Relaxed crystal structures

Ac2AgO4 (I4/mmm), relaxed in r2SCAN:
{"group": "I4/mmm", "cell": {"a": 4.074, "c": 13.669}, "sites": [["Ac", "4e", 0, 0, 0.3614], ["Ag", "2a", 0, 0, 0], ["O", "4c", 0, 0.5, 0], ["O", "4e", 0, 0, 0.1891]]}

K2TcO4 (I4/mmm), relaxed in r2SCAN:
{"group": "I4/mmm", "cell": {"a": 3.927, "c": 13.142}, "sites": [["K", "4e", 0, 0, 0.3508], ["Tc", "2a", 0, 0, 0], ["O", "4c", 0, 0.5, 0], ["O", "4e", 0, 0, 0.1381]]}

K2TcO4 (I4/mmm), relaxed in HSE06:
{"group": "I4/mmm", "cell": {"a": 3.92, "c": 13.215}, "sites": [["K", "4e", 0, 0, 0.3513], ["Tc", "2a", 0, 0, 0], ["O", "4c", 0, 0.5, 0], ["O", "4e", 0, 0, 0.1354]]}

Pb2VO4 (I4/mmm), relaxed in r2SCAN:
{"group": "I4/mmm", "cell": {"a": 3.925, "c": 12.676}, "sites": [["Pb", "4e", 0, 0, 0.3594], ["V", "2a", 0, 0, 0], ["O", "4c", 0, 0.5, 0], ["O", "4e", 0, 0, 0.1479]]}

Ca2CoO4 (I4/mmm), relaxed in r2SCAN:
{"group": "I4/mmm", "cell": {"a": 3.633, "c": 11.91}, "sites": [["Ca", "4e", 0, 0, 0.3539], ["Co", "2a", 0, 0, 0], ["O", "4c", 0, 0.5, 0], ["O", "4e", 0, 0, 0.163]]}
